Relaxed structures from a DFT study of the gas-phase silylation BCl3 + Si2Cl6 → BCl2SiCl3 + SiCl4

They can include metastable forms and fragments. Learned potentials proposed many of the starting structures.

A free molecule (1 B, 5 Cl and 1 Si atoms, singlet), relaxed in ωB97X-D3(BJ):
7
pbc="F F F"
Cl -2.352 -0.401 0.984
B -1.019 0.517 0.368
Cl -1.11 2.247 0.266
Si 0.673 -0.375 -0.243
Cl 2.221 0.299 0.89
Cl 1.018 0.109 -2.187
Cl 0.569 -2.395 -0.078
